Relaxed structures: amorphous Si48Te52

A learned potential made each cell by melting and quenching, and DFT then relaxed it at 0 K.

A cell of the glass, with its volume free (Si48Te52), relaxed in r2SCAN+rVV10:
100
Lattice="14.852 0 0 0 14.852 0 0 0 14.852" pbc="T T T"
Si 8.581 5.992 0.094
Te 13.11 3.727 0.174
Te 6.841 7.794 0.449
Te 0.386 9.407 0.541
Si 1.771 13.048 0.578
Te 6.483 11.599 0.914
Si 11.408 8.016 0.988
Si 6.744 2.17 1.142
Te 10.357 10.307 1.069
Te 8.745 0.674 1.327
Te 1.812 5.742 1.431
Si 7.889 9.817 1.618
Te 14.403 12.406 1.661
Te 10.151 6.141 2.097
Si 13.501 8.353 2.053
Si 13.939 3.387 2.603
Te 3.162 13.444 2.659
Te 1.386 2.321 2.944
Si 0.16 6.827 3.042
Te 12.581 1.311 3.16
Te 5.776 2.618 3.418
Si 0.83 13.401 3.61
Si 8.321 14.741 3.713
Te 12.62 9.881 3.851
Te 8.262 9.332 4.116
Si 14.804 0.643 4.219
Te 3.935 8.473 4.236
Te 10.361 13.319 4.163
Si 14.02 5.093 4.273
Si 1.424 8.215 4.486
Te 6.496 13.195 4.53
Te 9.673 3.611 4.729
Si 7.818 1.925 4.759
Si 8.522 11.711 4.886
Te 3.172 4.488 5.056
Si 14.773 9.896 5.14
Si 0.657 12.048 5.493
Te 12.087 6.159 5.58
Si 0.807 4.982 5.935
Si 4.379 6.551 5.858
Te 6.861 6.535 6.183
Te 3.591 0.445 6.602
Si 14.503 0.525 6.611
Si 0.97 7.251 6.565
Si 8.237 4.364 6.669
Te 2.714 11.325 6.672
Te 13.696 13.011 6.909
Te 6.102 10.352 6.971
Te 7.025 2.216 7.157
Si 8.441 11.392 7.191
Te 12.289 1.501 7.284
Te 14.245 8.982 7.481
Si 1.547 1.418 7.764
Si 0.812 3.662 7.815
Si 12.046 5.253 7.969
Te 3.029 7.311 8.097
Si 3.477 13.218 8.138
Te 8.308 13.632 8.32
Si 13.373 3.406 8.481
Te 9.965 9.867 8.49
Te 9.591 5.355 8.597
Si 5.245 11.815 8.813
Si 2.263 5.035 9.149
Te 4.615 4.303 9.647
Te 12.749 6.913 9.821
Si 2.091 1.11 10.029
Si 7.129 12.182 10.032
Te 6.673 7.931 10.259
Si 8.063 9.934 10.262
Si 2.553 13.699 10.283
Te 3.953 10.464 10.535
Te 11.475 12.736 10.458
Te 0.255 12.787 10.662
Si 13.297 3.059 10.782
Si 3.677 2.521 11.126
Si 1.217 5.451 11.235
Si 0.303 1.782 11.351
Si 13.754 5.249 11.48
Te 11.276 1.92 11.78
Si 3.959 12.642 11.828
Te 6.343 13.553 12.032
Si 12.176 14.412 12.242
Si 14.529 14.607 12.326
Te 7.757 2.636 12.437
Te 2.112 7.49 12.37
Te 12.74 9.489 12.409
Si 10.943 11.315 12.506
Te 9.861 6.06 12.738
Te 8.802 10.038 12.656
Te 1.803 3.434 12.771
Si 5.271 2.51 12.881
Si 11.77 7.469 13.626
Si 13.546 5.934 13.745
Te 5.01 4.896 13.798
Te 2.944 11.459 13.849
Te 11.193 13.203 14.222
Te 1.191 0.342 14.269
Si 0.677 7.054 14.426
Si 7.266 4.009 14.564
Te 4.794 0.974 14.807

A cell of the glass, with its volume free (Si48Te52), relaxed in r2SCAN+rVV10:
100
Lattice="14.736 0 0 0 14.736 0 0 0 14.736" pbc="T T T"
Si 3.819 13.401 0.149
Te 13.243 4.775 0.891
Te 8.916 4.438 0.989
Si 8.671 0.617 1.147
Te 2.528 7.194 1.225
Si 7.764 13.187 1.237
Te 10.827 7.841 1.305
Si 2.589 9.734 1.312
Te 6.501 1.649 1.361
Si 4.89 10.218 1.516
Te 9.262 11.14 1.516
Si 5.477 12.558 1.631
Te 1.716 1.614 1.966
Si 11.131 5.421 2.125
Si 2.533 13.954 2.103
Te 7.611 8.053 2.446
Te 10.662 1.106 2.71
Te 0.394 12.843 2.753
Si 7.534 5.609 2.883
Si 1.291 10.511 3.112
Te 13.86 9.226 3.246
Te 5.248 4.688 3.341
Si 5.323 8.697 3.341
Si 3.834 6.824 3.373
Te 4.356 13.348 3.761
Te 11.835 12.165 4.331
Te 11.232 4.958 4.597
Te 7.918 13.586 4.734
Si 8.706 4.926 4.788
Si 9.347 0.971 4.876
Te 2.378 3.373 5.237
Si 2.553 5.96 5.223
Te 10.099 9.192 5.165
Te 7.579 2.707 5.294
Te 2.201 10.031 5.439
Te 0.037 6.095 5.523
Te 5.855 9.778 5.572
Si 14.409 9.819 5.663
Te 13.085 0.888 5.838
Si 10.018 12.849 5.929
Si 7.954 8.537 6.331
Si 13.397 11.835 6.314
Te 2.058 14.514 6.278
Si 10.795 0.189 6.645
Te 7.818 6.075 6.837
Si 14.466 13.862 7.012
Si 14.201 7.98 7.096
Si 9.995 10.835 7.092
Te 4.04 6.181 7.25
Si 3.178 3.843 7.622
Te 13.686 3.654 8.095
Te 4.904 2.022 8.229
Te 11.998 7.362 8.19
Te 12.073 11.33 8.445
Si 3.2 0.2 8.534
Te 8.155 9.862 8.5
Te 9.667 2.991 8.604
Te 1.232 8.372 8.832
Si 10.557 0.653 8.974
Si 14.455 14.075 9.358
Te 4.395 12.933 9.522
Si 13.184 5.646 9.613
Si 2.095 4.311 9.672
Si 0.7 6.227 10.049
Te 8.759 13.885 9.987
Si 12.608 0.487 10.209
Si 1.631 0.417 10.274
Te 0.333 11.782 10.281
Si 13.481 2.629 10.406
Te 8.79 6.162 10.415
Te 4.437 4.578 10.725
Si 1.02 2.626 10.949
Si 9.918 3.933 10.919
Si 2.397 13.094 11.171
Te 4.523 7.353 11.265
Si 12.198 4.363 11.395
Te 4.867 10.498 12.216
Te 9.395 9.496 12.278
Si 9.529 13.783 12.405
Te 8.263 2.82 12.511
Te 0.941 6.989 12.461
Si 12.725 14.613 12.478
Si 8.384 7.181 12.685
Te 13.055 7.851 12.675
Te 11.562 12.411 12.949
Si 3.023 11.97 13.19
Te 1.193 3.53 13.325
Si 6.087 7.159 13.324
Si 12.123 5.6 13.441
Te 7.318 12.857 13.355
Te 4.046 0.772 13.5
Te 0.225 14.009 13.51
Si 9.606 1.031 13.692
Te 12.004 1.764 13.974
Te 1.189 10.46 14.072
Si 8.027 10.469 14.149
Si 1.682 1.276 14.215
Si 9.956 6.302 14.212
Te 5.831 4.985 14.337
Si 5.919 9.356 14.292

A cell of the glass, with its volume free (Si48Te52), relaxed in r2SCAN+rVV10:
100
Lattice="14.5762 0 0 0 14.5762 0 0 0 14.5762" pbc="T T T"
Si 7.763 3.673 0.271
Te 1.562 6.438 0.291
Si 9.131 7.184 0.324
Si 3.858 13.753 0.486
Te 6.281 14.537 0.556
Te 2.294 9.893 0.798
Si 4.31 8.368 1.063
Si 2.119 0.675 1.297
Te 9.729 2.308 1.272
Si 11.142 7.52 1.432
Te 13.346 4.113 1.574
Si 3.874 11.718 1.751
Te 5.921 10.294 1.863
Si 3.97 4.164 2.045
Si 3.265 6.444 2.05
Te 7.546 7.216 2.319
Te 12.637 0.302 2.419
Si 7.605 4.722 2.457
Te 0.527 13.713 2.558
Si 11.612 5.585 2.689
Te 10.853 9.619 2.802
Te 2.285 2.512 3.033
Si 9.781 4.076 3.193
Si 5.727 3.92 3.52
Te 6.496 1.578 4.039
Te 3.319 12.884 4.01
Te 2.342 7.054 4.321
Te 0.165 10.398 4.273
Si 12.584 9.028 4.551
Te 12.826 6.465 4.74
Te 7.465 12.319 4.977
Te 10.396 2.627 5.218
Te 6.618 8.294 5.416
Si 5.234 4.919 5.581
Si 4.503 7.096 5.699
Te 10.811 12.217 5.7
Si 5.081 12.453 5.733
Si 7.933 2.548 5.907
Te 7.627 5.017 6.394
Si 11.614 9.929 6.489
Si 0.409 11.477 6.562
Te 0.365 14.06 6.685
Te 3.593 3.414 6.775
Te 9.785 8.415 7.036
Te 4.554 10.433 7.064
Te 4.885 0.004 7.25
Si 8.73 12.251 7.181
Te 14.327 3.171 7.383
Si 7.266 1.214 7.744
Te 14.511 7.278 7.754
Si 2.169 10.702 7.904
Si 3.782 7.229 7.962
Te 11.155 0.477 8.062
Te 13.315 10.614 8.232
Si 8.788 14.237 8.518
Te 11.034 5.019 8.634
Si 3.124 5.083 8.605
Si 0.789 5.091 8.686
Si 1.946 8.48 8.705
Te 8.274 10.341 8.779
Si 0.827 14.089 9.24
Si 12.874 3.495 9.427
Te 6.707 2.95 9.46
Si 2.388 12.377 9.505
Si 4.571 13.269 9.456
Te 5.604 7.937 9.566
Te 2.187 1.541 10.083
Si 12.088 1.45 10.235
Si 6.41 11.986 10.165
Te 11.669 8.334 10.698
Te 11.731 12.453 10.716
Si 13.554 14.225 10.875
Te 3.885 4.623 10.974
Te 14.405 4.701 11.026
Si 10.757 5.959 10.957
Te 7.982 13.913 10.986
Si 4.181 0.281 11.113
Te 1.812 8.214 11.246
Te 8.216 5.964 11.295
Si 6.245 1.398 11.443
Si 4.093 7.136 11.436
Te 10.092 2.121 11.658
Te 1.719 11.982 11.911
Te 5.553 11.37 12.482
Si 10.942 4.283 12.748
Si 3.764 13.223 12.759
Si 11.209 9.365 12.992
Si 11.665 11.714 13.109
Si 13.919 14.203 13.239
Te 5.49 7.465 13.516
Si 8.96 5.233 13.577
Te 1.044 1.455 13.709
Te 8.789 9.35 13.678
Si 6.227 2.154 13.818
Te 4.119 3.543 14.143
Te 12.897 7.933 14.269
Te 13.85 11.876 14.323
Te 10.125 13.329 14.36
Si 12.124 0.452 14.48
Si 11.891 2.89 14.469

A cell of the glass, with its volume free (Si48Te52), relaxed in r2SCAN+rVV10:
100
Lattice="14.8337 0 0 0 14.8337 0 0 0 14.8337" pbc="T T T"
Si 8.797 2.691 0.023
Si 11.191 14.503 0.023
Te 4.438 6.242 0.089
Te 9.796 7.286 0.334
Si 5.667 0.159 0.892
Si 7.931 0.692 0.85
Si 12.63 3.252 0.953
Si 5.701 12.633 1.048
Te 5.649 8.56 1.065
Te 1.708 3.639 1.236
Si 11.944 6.524 1.243
Te 14.591 11.462 1.19
Si 3.55 11.985 1.509
Te 7.775 4.465 1.554
Si 1.762 8.156 2.028
Si 3.592 9.652 2.102
Te 10.965 10.158 2.18
Si 14.476 2.686 2.398
Te 11.853 14.293 2.484
Si 14.793 9.446 2.614
Si 12.674 8.329 2.679
Te 4.693 1.561 2.762
Te 11.388 4.538 2.756
Si 12.69 11.923 2.795
Te 7.277 11.841 2.859
Si 6.922 2.724 3.181
Te 0.721 0.527 3.275
Te 8.681 0.923 3.29
Te 3.217 13.073 3.755
Te 1.541 6.542 3.938
Te 5.017 5.62 4.405
Si 4.176 9.653 4.392
Si 5.25 11.703 4.361
Te 7.91 8.615 4.489
Te 13.899 3.652 4.69
Si 0.367 10.065 4.867
Te 12.353 7.493 5.108
Si 6.828 4.007 5.151
Si 5.569 7.945 5.24
Te 13.486 11.861 5.261
Si 0.511 1.714 5.498
Si 14.821 7.848 5.512
Te 9.05 5.049 5.648
Si 2.468 10.302 5.881
Te 9.27 12.46 6.154
Si 8.297 10.072 6.532
Te 2.471 2.82 6.66
Te 5.576 12.652 6.785
Te 10.751 1.647 6.907
Te 14.131 0.222 7.147
Te 6.521 2.544 7.197
Te 2.775 12.497 7.234
Si 8.925 3.299 7.448
Si 5.055 8.366 7.486
Te 1.032 6.909 7.658
Si 2.73 8.782 7.65
Si 6.313 10.356 7.753
Te 9.811 8.628 7.896
Te 10.86 12.63 8.483
Te 3.306 1.123 8.697
Te 13.662 4.304 8.672
Si 10.656 0.283 9.066
Si 14.085 1.853 9.132
Te 6.223 6.851 9.104
Te 9.402 4.69 9.483
Te 12.517 8.054 9.581
Si 8.109 8.483 9.754
Te 2.553 9.993 9.862
Si 1.249 1.138 10.14
Te 7.1 10.789 10.072
Te 8.439 0.645 10.208
Si 12.359 1.125 10.579
Te 0.686 13.555 10.706
Te 3.046 5.839 10.985
Si 14.072 5.082 11.055
Si 9.24 2.832 11.174
Si 14.372 7.412 11.156
Si 1.805 8.042 11.251
Si 11.387 7.164 11.755
Te 5.537 13.629 12.033
Si 13.646 14.619 12.005
Si 11.362 2.686 12.126
Si 1.183 4.516 12.145
Te 8.985 7.913 12.087
Si 1.646 2.245 12.161
Si 12.17 4.937 12.39
Te 7.638 3.698 12.856
Te 4.002 2.322 12.967
Te 13.151 8.346 13.212
Te 12.405 12.887 13.301
Te 2.055 9.268 13.446
Te 14.717 1.343 13.744
Te 5.863 11.348 13.668
Si 4.309 14.825 13.841
Si 11.12 2.023 14.429
Si 0.708 5.248 14.358
Te 8.904 13.587 14.433
Si 13.172 5.201 14.549
Te 2.273 13.492 14.703
Si 2.055 7.137 14.801

A cell of the glass, with its volume free (Si48Te52), relaxed in r2SCAN+rVV10:
100
Lattice="14.7595 0 0 0 14.7595 0 0 0 14.7595" pbc="T T T"
Te 14.207 13.213 0.067
Si 7.225 5.984 0.154
Si 10.187 2.688 0.251
Te 3.197 10.559 0.341
Te 0.947 4.458 0.701
Si 14.461 8.912 0.724
Te 6.604 0.687 1.438
Si 13.838 11.109 1.457
Si 12.61 14.593 1.502
Te 2.507 0.566 1.608
Te 6.484 7.929 1.642
Si 8.318 2.527 1.683
Si 6.913 4.392 1.847
Si 2.921 5.648 1.795
Te 11.899 3.84 1.92
Te 11.373 11.044 2.072
Si 0.895 2.412 2.223
Si 13.399 1.803 2.533
Si 4.653 4.212 2.643
Te 8.012 12.883 2.612
Te 14.467 7.641 2.955
Te 4.25 11.97 3.079
Si 3.796 2.073 3.21
Si 11.734 13.31 3.289
Te 8.357 5.547 3.64
Te 2.37 7.297 3.626
Te 0.375 11.695 3.585
Si 9.226 1.838 3.73
Te 8.291 10.182 3.767
Si 5.735 0.876 3.902
Te 11.208 7.446 4.015
Si 9.679 14.247 4.03
Si 5.893 13.306 4.171
Si 10.94 3.337 4.362
Te 1.776 3.004 4.496
Te 12.891 1.76 5.023
Si 13.142 12.452 4.973
Si 7.394 2.011 5.133
Te 4.638 5.043 5.065
Si 10.144 9.388 5.289
Si 6.991 4.3 5.371
Si 11.177 5.426 5.638
Te 2.175 10.009 5.662
Si 11.701 10.962 6.074
Te 1.981 14.103 6.103
Si 8.872 13.761 6.248
Te 6.67 12.525 6.394
Te 13.388 5.297 6.723
Si 14.564 12.961 6.812
Te 4.437 8.959 7.021
Te 8.423 1.259 7.33
Si 0.438 10.747 7.341
Si 9.715 5.993 7.452
Te 9.164 8.475 7.464
Te 13.068 9.388 7.45
Te 10.437 12.461 7.739
Te 7.492 4.843 7.765
Te 1.522 2.299 8.424
Si 2.486 14.736 8.507
Te 12.2 3.329 8.615
Te 0.771 7.199 8.614
Si 3.217 7.885 8.913
Te 13.592 13.771 9.02
Te 4.195 5.575 9.343
Te 4.841 14.476 9.303
Si 10.691 5.193 9.478
Si 1.315 10.963 9.495
Si 1.198 13.281 9.774
Te 7.098 11.141 9.917
Te 11.687 7.326 10.395
Si 3.08 9.657 10.441
Te 10.453 1.622 10.554
Si 2.435 5.128 11.066
Si 0.79 6.826 11.14
Te 1.63 2.755 11.155
Si 9.574 3.863 11.153
Te 6.89 7.767 11.242
Te 14.255 10.348 11.191
Si 4.909 10.94 11.223
Si 4.188 13.208 11.413
Te 10.84 12.217 11.58
Te 7.073 3.615 11.661
Si 8.47 12.101 11.941
Si 1.428 8.909 11.964
Si 13.36 6.501 12.098
Te 1.822 13.668 12.166
Te 7.77 14.521 12.239
Si 6.358 5.805 12.726
Si 6.003 9.573 12.816
Te 12.95 4.137 12.887
Te 3.919 4.996 13.226
Si 10.427 4.327 13.288
Te 5.261 14.268 13.377
Te 12.65 8.315 13.816
Te 7.854 10.744 14.014
Si 1.677 8.714 14.254
Te 10.988 0.364 14.401
Te 9.693 6.467 14.509
Si 4.859 8.696 14.64
Si 3.263 7.014 14.692

A cell of the glass, with its volume free (Si48Te52), relaxed in r2SCAN+rVV10:
100
Lattice="14.9661 0 0 0 14.9661 0 0 0 14.9661" pbc="T T T"
Te 6.855 0.992 0.051
Te 14.847 7.202 0.183
Te 4.648 8.924 0.202
Si 14.58 11.488 0.238
Te 3.907 5.291 0.392
Si 12.5 8.127 0.384
Si 14.725 13.837 0.521
Si 3.476 11.113 0.623
Si 1.919 14.766 0.981
Te 8.186 4.551 1.27
Si 12.802 10.267 1.275
Si 8.98 6.941 1.372
Te 1.145 2.15 1.554
Si 1.367 10.746 1.597
Te 10.438 11.002 1.758
Te 12.776 14.826 1.931
Si 3.968 7.256 1.976
Te 11.367 6.674 2.107
Si 0.614 8.608 2.155
Te 4.963 12.422 2.199
Te 4.41 3.464 2.407
Si 2.883 13.668 2.84
Te 7.698 8.487 2.913
Te 8.94 14.283 2.884
Si 6.499 4.724 3.123
Si 11.075 13.002 3.092
Si 5.803 6.929 3.382
Te 13.62 9.428 3.524
Te 13.045 3.367 3.584
Te 2.098 7.336 3.68
Te 1.122 12.093 3.724
Si 13.761 0.951 4.11
Si 1.14 1.555 4.05
Te 10.156 1.482 4.182
Te 3.263 0.319 4.705
Te 7.165 3.881 5.399
Si 11.275 12.943 5.443
Si 11.96 0.226 5.499
Te 1.65 3.54 5.541
Si 14.186 4.18 5.674
Te 13.942 6.665 5.748
Te 4.98 7.407 5.703
Te 8.845 12.825 6.267
Te 9.001 7.658 6.362
Si 6.976 6.142 6.551
Te 12.738 11.189 6.55
Te 10.696 4.271 6.805
Te 0.02 14.679 6.925
Si 12.789 0.968 7.529
Si 12.942 3.315 7.488
Te 0.929 6.103 7.721
Te 4.506 2.409 8.143
Te 1.452 8.852 8.134
Te 8.39 1.508 8.19
Si 10.114 6.337 8.187
Te 5.829 13.296 8.368
Si 9.566 12.594 8.664
Si 11.772 11.725 8.825
Si 6.487 6.041 8.864
Si 6.153 0.641 9.046
Te 12.097 7.616 9.09
Si 0.348 13.662 9.244
Te 5.571 8.365 9.338
Te 2.181 11.849 9.468
Si 11.923 0.312 9.619
Si 9.596 14.766 9.623
Si 5.043 4.319 9.689
Te 13.7 3.931 9.781
Si 3.141 7.933 9.791
Te 8.528 10.549 9.768
Si 10.935 9.78 9.881
Si 13.123 13.286 9.982
Te 1.448 0.753 10.115
Te 8.619 6.045 10.192
Te 2.806 5.456 10.305
Si 12.272 2.187 11.033
Si 6.369 1.074 11.363
Si 8.715 0.633 11.657
Te 9.911 2.87 11.739
Te 14.123 9.216 11.669
Te 5.893 3.503 11.945
Si 2.042 11.247 11.968
Te 2.797 8.827 12.119
Si 11.683 9.673 12.053
Si 13.353 12.99 12.248
Te 12.054 5.745 12.35
Si 1.289 0.523 12.588
Si 14.834 11.293 12.851
Te 5.888 12.424 12.883
Si 13.485 2.187 13.095
Te 0.965 2.993 13.067
Te 11.245 11.936 13.173
Si 5.384 14.9 13.221
Si 14.124 14.862 13.444
Si 11.17 7.854 13.45
Si 3.457 12.279 13.512
Si 3.052 14.584 13.847
Te 8.926 14.445 13.931
Te 8.768 8.12 14.105
Te 12.351 3.923 14.605
